Relaxed structures from a DFT study of interstitial C inside the layer in free-standing monolayer 2H-WSe2

They can include metastable forms and reference structures, such as a clean host or a free molecule. Learned potentials proposed many of the starting structures, and made any amorphous part.

A slab (CSe72W36, charge +1, net moment 1 μB), relaxed in HSE06:
109
Lattice="19.7233 0 0 -9.8616 17.0809 0 0 0 19" pbc="T T F"
Se 3.265 1.897 7.843
Se 6.56 1.889 7.84
Se 9.851 1.896 7.835
Se 13.137 1.904 7.836
Se 16.419 1.935 7.837
Se -0.025 2.005 7.771
Se 4.927 4.742 7.834
Se 8.211 4.736 7.835
Se 11.497 4.74 7.834
Se -1.655 4.783 7.834
Se 1.647 4.768 7.84
Se 14.783 4.755 7.833
Se -3.278 7.596 7.831
Se 0.009 7.605 7.833
Se 3.294 7.601 7.834
Se 6.574 7.583 7.834
Se 9.861 7.579 7.836
Se 13.154 7.578 7.833
Se -4.901 10.407 7.834
Se -1.626 10.437 7.833
Se 1.656 10.445 7.834
Se 4.942 10.441 7.839
Se 8.219 10.422 7.838
Se 11.529 10.406 7.837
Se -6.489 13.208 7.768
Se 9.879 13.212 7.835
Se -3.263 13.275 7.84
Se 0.013 13.285 7.834
Se 3.295 13.292 7.839
Se 6.567 13.281 7.803
Se -4.942 16.112 7.843
Se -1.647 16.129 7.834
Se 1.636 16.135 7.834
Se 4.915 16.141 7.838
Se 8.159 16.184 7.834
Se -8.24 16.118 7.859
W 9.853 0 9.498
W 13.134 0.005 9.499
W 16.396 0.042 9.5
W -0.039 0.22 9.501
W 4.914 2.845 9.499
W 8.207 2.84 9.498
W 11.493 2.846 9.498
W -1.651 2.892 9.5
W 1.613 2.864 9.499
W 14.777 2.865 9.499
W -3.297 5.71 9.499
W -0.002 5.715 9.498
W 3.295 5.706 9.498
W 6.571 5.686 9.498
W 9.855 5.684 9.498
W 13.142 5.689 9.498
W -4.921 8.522 9.499
W -1.634 8.545 9.498
W 1.653 8.549 9.498
W 4.938 8.54 9.498
W 8.216 8.526 9.499
W 11.514 8.519 9.499
W 9.88 11.334 9.5
W -6.537 11.358 9.5
W -3.268 11.373 9.499
W 0.013 11.389 9.498
W 3.297 11.392 9.498
W 6.584 11.403 9.499
W -8.037 14.087 9.501
W -4.929 14.197 9.499
W -1.627 14.234 9.498
W 1.647 14.24 9.498
W 4.948 14.234 9.499
W 8.164 14.206 9.5
C 10.074 15.296 9.499
W -6.588 17.072 9.5
W -3.297 17.066 9.499
Se -8.238 16.119 11.142
Se 3.266 1.897 11.155
Se 6.56 1.889 11.157
Se 9.85 1.896 11.162
Se 13.136 1.904 11.161
Se 16.418 1.935 11.162
Se -0.025 2.006 11.229
Se 4.927 4.742 11.162
Se 8.211 4.736 11.162
Se 11.497 4.74 11.162
Se -1.655 4.784 11.164
Se 1.647 4.769 11.157
Se 14.783 4.756 11.165
Se -3.278 7.596 11.165
Se 0.009 7.605 11.164
Se 3.294 7.601 11.162
Se 6.574 7.583 11.162
Se 9.861 7.578 11.161
Se 13.154 7.578 11.164
Se -4.9 10.407 11.164
Se -1.625 10.437 11.164
Se 1.656 10.444 11.162
Se 4.941 10.441 11.158
Se 8.218 10.421 11.161
Se 11.53 10.405 11.162
Se -6.488 13.207 11.232
Se 9.878 13.212 11.165
Se -3.262 13.274 11.157
Se 0.013 13.285 11.163
Se 3.294 13.292 11.158
Se 6.566 13.281 11.195
Se -4.941 16.112 11.155
Se -1.647 16.129 11.162
Se 1.635 16.135 11.162
Se 4.914 16.14 11.161
Se 8.159 16.184 11.166

A slab (CSe72W36), relaxed in HSE06:
109
Lattice="19.7233 0 0 -9.8616 17.0809 0 0 0 19" pbc="T T F"
Se 3.293 1.914 7.84
Se 6.579 1.897 7.84
Se 9.864 1.897 7.838
Se 13.149 1.897 7.841
Se 16.434 1.913 7.84
Se 0.002 1.969 7.776
Se 4.936 4.749 7.836
Se 8.222 4.742 7.838
Se 11.506 4.742 7.838
Se 14.792 4.749 7.837
Se -1.647 4.76 7.841
Se 1.651 4.76 7.84
Se -3.281 7.592 7.836
Se 0.002 7.595 7.836
Se 3.286 7.592 7.836
Se 6.573 7.584 7.836
Se 9.864 7.587 7.841
Se 13.155 7.584 7.837
Se -4.916 10.423 7.841
Se -1.637 10.434 7.836
Se 1.641 10.434 7.836
Se 4.921 10.423 7.841
Se 8.207 10.425 7.841
Se 11.521 10.425 7.841
Se -6.508 13.246 7.777
Se 6.513 13.247 7.777
Se -3.268 13.278 7.841
Se 0.002 13.279 7.836
Se 3.272 13.279 7.842
Se -4.911 16.124 7.84
Se -1.635 16.129 7.837
Se 1.639 16.129 7.837
Se 4.916 16.124 7.841
Se -8.169 16.156 7.85
Se 9.864 13.23 7.85
Se 8.173 16.157 7.851
W 3.329 0.021 9.5
W 9.864 0 9.501
W 16.398 0.021 9.5
W 0.002 0.168 9.5
W 8.223 2.846 9.5
W 11.505 2.846 9.501
W -1.627 2.86 9.5
W 1.631 2.861 9.499
W 4.937 2.856 9.5
W 14.791 2.856 9.501
W -3.292 5.701 9.5
W 0.002 5.704 9.5
W 3.296 5.701 9.5
W 6.578 5.691 9.5
W 9.864 5.689 9.501
W 13.15 5.691 9.501
W -4.923 8.528 9.501
W -1.639 8.539 9.501
W 1.644 8.539 9.501
W 4.928 8.528 9.5
W 8.212 8.53 9.501
W 11.516 8.53 9.501
W 9.864 11.34 9.501
W -6.551 11.39 9.501
W -3.274 11.379 9.501
W 0.002 11.383 9.501
W 3.279 11.379 9.501
W 6.555 11.39 9.501
W -8.068 14.147 9.5
W 8.073 14.147 9.501
W -4.922 14.211 9.5
W -1.63 14.233 9.501
W 1.634 14.233 9.501
W 4.927 14.212 9.501
C 9.864 15.181 9.501
W -3.273 17.076 9.5
W 3.278 17.076 9.501
Se -8.169 16.157 11.15
Se 8.174 16.157 11.15
Se 3.293 1.914 11.159
Se 6.579 1.897 11.159
Se 9.864 1.897 11.163
Se 13.149 1.897 11.16
Se 16.435 1.914 11.16
Se 0.002 1.969 11.223
Se 4.936 4.748 11.164
Se 8.221 4.742 11.163
Se 11.506 4.742 11.163
Se 14.792 4.748 11.164
Se -1.646 4.759 11.159
Se 1.651 4.759 11.159
Se -3.281 7.591 11.165
Se 0.002 7.594 11.165
Se 3.286 7.591 11.165
Se 6.573 7.584 11.164
Se 9.864 7.587 11.16
Se 13.155 7.584 11.165
Se -4.916 10.424 11.16
Se -1.637 10.433 11.165
Se 1.641 10.433 11.165
Se 4.921 10.423 11.16
Se 8.207 10.425 11.16
Se 11.521 10.425 11.161
Se -6.508 13.246 11.224
Se 6.513 13.247 11.224
Se 9.865 13.23 11.151
Se -3.268 13.279 11.16
Se 0.002 13.279 11.166
Se 3.272 13.279 11.16
Se -4.912 16.124 11.16
Se -1.635 16.129 11.164
Se 1.639 16.13 11.165
Se 4.916 16.124 11.161

A slab (CSe72W36, charge +2), relaxed in rev-vdW-DF2:
109
Lattice="19.8263 0 0 -9.9132 17.1701 0 0 0 19" pbc="T T F"
Se -6.445 13.262 7.711
Se -0.035 1.918 7.8
Se 3.284 1.883 7.818
Se 6.597 1.903 7.818
Se 9.892 1.92 7.813
Se 13.178 1.933 7.809
Se 16.467 1.957 7.81
Se -1.661 4.775 7.81
Se 1.65 4.756 7.819
Se 4.954 4.762 7.816
Se 8.251 4.777 7.813
Se 11.546 4.785 7.813
Se 14.848 4.789 7.813
Se -3.286 7.617 7.812
Se 0.016 7.62 7.815
Se 3.316 7.626 7.815
Se 6.616 7.64 7.816
Se 9.913 7.647 7.818
Se 13.221 7.631 7.811
Se -4.903 10.45 7.816
Se -1.618 10.475 7.811
Se 1.671 10.487 7.815
Se 4.969 10.505 7.819
Se 8.274 10.526 7.818
Se 11.601 10.494 7.822
Se -3.239 13.333 7.815
Se 0.023 13.348 7.812
Se 3.297 13.363 7.81
Se 6.584 13.383 7.8
Se 9.952 13.367 7.83
Se -8.25 16.179 7.829
Se -4.939 16.188 7.822
Se -1.649 16.216 7.811
Se 1.626 16.228 7.813
Se 4.888 16.242 7.81
Se 8.121 16.299 7.76
W 9.896 0.012 9.499
W 13.173 0.03 9.498
W 19.689 0.027 9.495
W 16.439 0.05 9.497
W 1.626 2.836 9.497
W 4.938 2.85 9.498
W 8.245 2.87 9.499
W 11.538 2.879 9.499
W 14.823 2.889 9.498
W 18.14 2.875 9.497
W -0.003 5.712 9.498
W 3.307 5.715 9.498
W 6.605 5.728 9.498
W 9.9 5.736 9.499
W 13.2 5.735 9.499
W 16.517 5.719 9.498
W -4.937 8.556 9.499
W -1.633 8.572 9.498
W 1.668 8.578 9.498
W 4.967 8.59 9.498
W 8.264 8.61 9.498
W 11.579 8.59 9.499
W -6.54 11.43 9.499
W -3.261 11.423 9.499
W 0.022 11.44 9.499
W 3.314 11.458 9.498
W 6.62 11.485 9.497
W 9.947 11.465 9.498
W -7.934 14.122 9.5
W -4.906 14.26 9.499
W -1.616 14.309 9.499
W 1.655 14.318 9.498
W 4.93 14.334 9.497
W 8.17 14.417 9.495
C 10.199 15.097 9.478
W -6.606 17.135 9.498
W -3.301 17.159 9.499
Se -0.034 1.915 11.193
Se 3.283 1.884 11.177
Se 6.596 1.904 11.179
Se 9.892 1.92 11.184
Se 13.178 1.932 11.188
Se 16.468 1.956 11.185
Se -1.661 4.773 11.186
Se 1.649 4.755 11.176
Se 4.954 4.762 11.18
Se 8.25 4.778 11.184
Se 11.545 4.785 11.184
Se 14.849 4.789 11.184
Se -3.285 7.617 11.185
Se 0.016 7.62 11.181
Se 3.316 7.626 11.181
Se 6.616 7.641 11.18
Se 9.912 7.647 11.179
Se 13.221 7.631 11.187
Se -4.903 10.449 11.183
Se -1.618 10.475 11.187
Se 1.672 10.487 11.181
Se 4.969 10.506 11.176
Se 8.273 10.526 11.177
Se 11.6 10.495 11.176
Se -3.238 13.333 11.183
Se 0.024 13.348 11.185
Se 3.298 13.363 11.186
Se 6.586 13.384 11.193
Se 9.948 13.367 11.167
Se -8.252 16.182 11.167
Se -4.939 16.189 11.176
Se -1.649 16.216 11.187
Se 1.627 16.228 11.184
Se 4.89 16.242 11.185
Se 8.128 16.295 11.229
Se -6.445 13.262 11.289

A slab (CSe72W36, charge +1, net moment 1 μB), relaxed in r2SCAN+rVV10:
109
Lattice="19.7951 0 0 -9.8975 17.143 0 0 0 19" pbc="T T F"
Se -6.479 13.268 7.748
Se -0.019 1.943 7.794
Se 3.29 1.9 7.839
Se 6.592 1.904 7.837
Se 9.886 1.913 7.833
Se 13.175 1.92 7.832
Se 16.466 1.94 7.832
Se -1.656 4.773 7.833
Se 1.65 4.761 7.839
Se 4.948 4.762 7.834
Se 8.243 4.767 7.833
Se 11.536 4.772 7.833
Se 14.834 4.776 7.832
Se -3.287 7.614 7.831
Se 0.009 7.616 7.833
Se 3.303 7.619 7.833
Se 6.6 7.623 7.834
Se 9.897 7.629 7.837
Se 13.2 7.619 7.831
Se -4.915 10.449 7.835
Se -1.629 10.467 7.83
Se 1.658 10.473 7.832
Se 4.952 10.479 7.839
Se 8.249 10.491 7.839
Se 11.569 10.476 7.84
Se -3.256 13.321 7.835
Se 0.012 13.329 7.831
Se 3.288 13.337 7.833
Se 6.556 13.334 7.794
Se 9.918 13.32 7.836
Se -8.222 16.184 7.836
Se -4.935 16.175 7.84
Se -1.646 16.192 7.831
Se 1.633 16.198 7.832
Se 4.905 16.202 7.832
Se 8.15 16.249 7.817
W 9.888 0.008 9.5
W 13.168 0.015 9.5
W 16.426 0.042 9.5
W -0.05 0.101 9.5
W 1.626 2.848 9.5
W -1.657 2.87 9.5
W 4.941 2.858 9.5
W 8.24 2.863 9.5
W 11.531 2.869 9.5
W 14.821 2.878 9.5
W -0.001 5.715 9.5
W 3.303 5.715 9.5
W 6.597 5.718 9.5
W 9.891 5.722 9.5
W 13.187 5.722 9.5
W 16.49 5.718 9.5
W -4.935 8.553 9.5
W -1.638 8.566 9.5
W 1.657 8.569 9.5
W 4.952 8.571 9.5
W 8.245 8.582 9.5
W 11.557 8.573 9.5
W -6.552 11.426 9.5
W -3.27 11.415 9.5
W 0.012 11.425 9.5
W 3.299 11.433 9.5
W 9.914 11.43 9.5
W 6.596 11.458 9.5
W -8.002 14.147 9.5
W -4.92 14.251 9.5
W -1.625 14.287 9.5
W 1.645 14.292 9.5
W 4.934 14.289 9.5
W 8.134 14.28 9.5
C 10.065 15.139 9.5
W -6.588 17.132 9.5
W -3.293 17.137 9.5
Se -0.019 1.943 11.206
Se 3.29 1.9 11.162
Se 6.592 1.904 11.164
Se 9.886 1.913 11.168
Se 13.175 1.92 11.168
Se 16.466 1.94 11.168
Se -1.656 4.773 11.167
Se 1.65 4.761 11.162
Se 4.948 4.762 11.167
Se 8.243 4.768 11.167
Se 11.536 4.772 11.168
Se 14.834 4.776 11.168
Se -3.287 7.614 11.169
Se 0.009 7.616 11.168
Se 3.303 7.619 11.167
Se 6.6 7.624 11.167
Se 9.897 7.629 11.164
Se 13.2 7.619 11.169
Se -4.915 10.449 11.165
Se -1.629 10.467 11.169
Se 1.658 10.473 11.167
Se 4.952 10.479 11.161
Se 8.249 10.491 11.161
Se 11.569 10.477 11.16
Se -3.256 13.321 11.165
Se 0.012 13.329 11.169
Se 3.288 13.337 11.167
Se 6.556 13.334 11.206
Se 9.918 13.32 11.164
Se -8.222 16.184 11.164
Se -4.935 16.175 11.16
Se -1.646 16.192 11.169
Se 1.633 16.198 11.168
Se 4.905 16.202 11.168
Se 8.15 16.249 11.183
Se -6.479 13.268 11.252

A slab (CSe72W36, charge +1, net moment 1 μB), relaxed in rev-vdW-DF2:
109
Lattice="19.8263 0 0 -9.9132 17.1701 0 0 0 19" pbc="T T F"
Se -6.494 13.288 7.731
Se -0.019 1.946 7.774
Se 3.295 1.901 7.823
Se 6.603 1.905 7.82
Se 9.903 1.913 7.816
Se 13.197 1.919 7.816
Se 16.494 1.94 7.815
Se -1.659 4.779 7.817
Se 1.654 4.767 7.823
Se 4.957 4.767 7.817
Se 8.257 4.772 7.816
Se 11.555 4.776 7.816
Se 14.858 4.781 7.815
Se -3.293 7.624 7.814
Se 0.009 7.626 7.816
Se 3.309 7.628 7.816
Se 6.611 7.632 7.817
Se 9.913 7.637 7.82
Se 13.221 7.628 7.814
Se -4.924 10.464 7.819
Se -1.633 10.481 7.814
Se 1.661 10.488 7.816
Se 4.96 10.493 7.822
Se 8.263 10.504 7.822
Se 11.588 10.49 7.823
Se -3.263 13.34 7.819
Se 0.012 13.348 7.814
Se 9.932 13.335 7.819
Se 3.293 13.356 7.817
Se 6.566 13.351 7.774
Se -8.235 16.209 7.82
Se -4.943 16.198 7.823
Se -1.648 16.215 7.814
Se 1.636 16.221 7.815
Se 4.915 16.224 7.815
Se 8.167 16.27 7.804
W 9.904 0.006 9.5
W 13.19 0.012 9.5
W 16.454 0.039 9.5
W -0.046 0.107 9.5
W 1.628 2.85 9.5
W -1.659 2.872 9.5
W 4.949 2.86 9.5
W 8.254 2.865 9.5
W 11.551 2.87 9.5
W 14.846 2.88 9.5
W -0.001 5.722 9.5
W 3.309 5.722 9.5
W 6.608 5.724 9.5
W 9.907 5.727 9.5
W 13.208 5.728 9.5
W 16.516 5.725 9.5
W -4.944 8.565 9.5
W -1.641 8.578 9.5
W 1.659 8.581 9.5
W 4.96 8.581 9.5
W 8.259 8.592 9.5
W 11.575 8.584 9.5
W -6.564 11.442 9.5
W -3.277 11.431 9.5
W 0.012 11.441 9.5
W 3.305 11.448 9.5
W 9.93 11.443 9.5
W 6.607 11.474 9.5
W -8.019 14.168 9.5
W -4.931 14.271 9.5
W -1.628 14.308 9.5
W 1.648 14.313 9.5
W 4.944 14.309 9.5
W 8.146 14.295 9.5
C 10.073 15.172 9.5
W -6.598 17.157 9.5
W -3.299 17.162 9.5
Se -0.019 1.947 11.225
Se 3.295 1.901 11.177
Se 6.603 1.905 11.18
Se 9.903 1.913 11.183
Se 13.197 1.919 11.184
Se 16.494 1.94 11.184
Se -1.659 4.779 11.183
Se 1.654 4.767 11.177
Se 4.957 4.767 11.183
Se 8.257 4.772 11.183
Se 11.555 4.776 11.183
Se 14.858 4.781 11.184
Se -3.293 7.624 11.185
Se 0.009 7.626 11.183
Se 3.309 7.628 11.183
Se 6.611 7.632 11.183
Se 9.913 7.637 11.18
Se 13.221 7.628 11.185
Se -4.924 10.464 11.181
Se -1.632 10.481 11.186
Se 1.661 10.488 11.183
Se 4.96 10.493 11.177
Se 8.262 10.504 11.177
Se 11.588 10.49 11.177
Se -3.263 13.34 11.181
Se 0.012 13.348 11.185
Se 9.932 13.335 11.181
Se 3.293 13.356 11.183
Se 6.566 13.351 11.225
Se -8.235 16.209 11.181
Se -4.943 16.198 11.177
Se -1.648 16.215 11.185
Se 1.636 16.221 11.184
Se 4.915 16.224 11.184
Se 8.167 16.27 11.196
Se -6.494 13.288 11.269

A slab (CSe72W36), relaxed in rev-vdW-DF2:
109
Lattice="19.8263 0 0 -9.9132 17.1701 0 0 0 19" pbc="T T F"
Se 3.307 1.925 7.821
Se 6.61 1.909 7.821
Se 9.912 1.909 7.818
Se 13.214 1.909 7.82
Se 16.518 1.925 7.82
Se -0.001 1.977 7.754
Se -1.658 4.785 7.821
Se 1.656 4.785 7.822
Se 4.958 4.775 7.817
Se 8.261 4.769 7.818
Se 11.563 4.769 7.818
Se 14.866 4.775 7.816
Se -3.302 7.633 7.815
Se -0.001 7.636 7.816
Se 3.3 7.633 7.815
Se 6.605 7.626 7.816
Se 9.912 7.629 7.821
Se 13.22 7.626 7.817
Se -4.947 10.481 7.822
Se -1.65 10.491 7.816
Se 1.647 10.49 7.816
Se 4.945 10.481 7.821
Se 8.247 10.481 7.82
Se 11.578 10.482 7.821
Se -6.55 13.32 7.755
Se 6.548 13.32 7.754
Se 9.912 13.298 7.824
Se -3.29 13.351 7.821
Se -0.001 13.35 7.815
Se 3.287 13.351 7.821
Se -8.213 16.245 7.825
Se -4.941 16.21 7.821
Se -1.648 16.216 7.816
Se 1.645 16.216 7.816
Se 4.939 16.21 7.82
Se 8.211 16.244 7.824
W 3.343 0.023 9.5
W 9.912 0.002 9.5
W 16.482 0.022 9.5
W -0.001 0.17 9.5
W -1.637 2.874 9.5
W 1.635 2.874 9.5
W 4.959 2.873 9.5
W 8.262 2.863 9.5
W 11.562 2.863 9.5
W 14.865 2.872 9.5
W -0.001 5.734 9.5
W 3.31 5.733 9.5
W 6.609 5.722 9.5
W 9.912 5.721 9.5
W 13.215 5.722 9.5
W 16.515 5.733 9.5
W -1.652 8.586 9.5
W 1.65 8.586 9.5
W 4.951 8.575 9.5
W 8.253 8.577 9.5
W 11.572 8.577 9.5
W 14.874 8.575 9.5
W -3.296 11.441 9.5
W -0.001 11.445 9.5
W 3.294 11.441 9.5
W 9.912 11.401 9.5
W -6.591 11.455 9.5
W 6.589 11.455 9.5
W -8.115 14.224 9.5
W 8.112 14.223 9.5
W -4.955 14.288 9.5
W -1.642 14.309 9.5
W 1.64 14.309 9.499
W 4.953 14.288 9.499
C 9.912 15.263 9.5
W -3.294 17.168 9.5
W 3.292 17.168 9.499
Se 3.307 1.925 11.18
Se 6.61 1.909 11.179
Se 9.912 1.909 11.182
Se 13.214 1.909 11.179
Se 16.518 1.925 11.179
Se -0.001 1.977 11.246
Se -1.658 4.785 11.179
Se 1.656 4.785 11.179
Se 4.958 4.775 11.183
Se 8.261 4.769 11.182
Se 11.563 4.769 11.182
Se 14.866 4.775 11.183
Se -3.302 7.633 11.185
Se -0.001 7.636 11.184
Se 3.3 7.633 11.185
Se 6.604 7.626 11.183
Se 9.912 7.629 11.179
Se 13.22 7.626 11.183
Se -4.947 10.481 11.179
Se -1.649 10.491 11.183
Se 1.647 10.491 11.183
Se 4.945 10.481 11.178
Se 8.246 10.481 11.18
Se 11.578 10.481 11.18
Se -6.55 13.32 11.246
Se 6.547 13.32 11.246
Se 9.912 13.298 11.176
Se -3.29 13.351 11.179
Se -0.001 13.35 11.184
Se 3.287 13.351 11.178
Se -8.213 16.245 11.176
Se -4.941 16.21 11.18
Se -1.647 16.216 11.183
Se 1.645 16.216 11.183
Se 4.939 16.21 11.179
Se 8.211 16.244 11.176
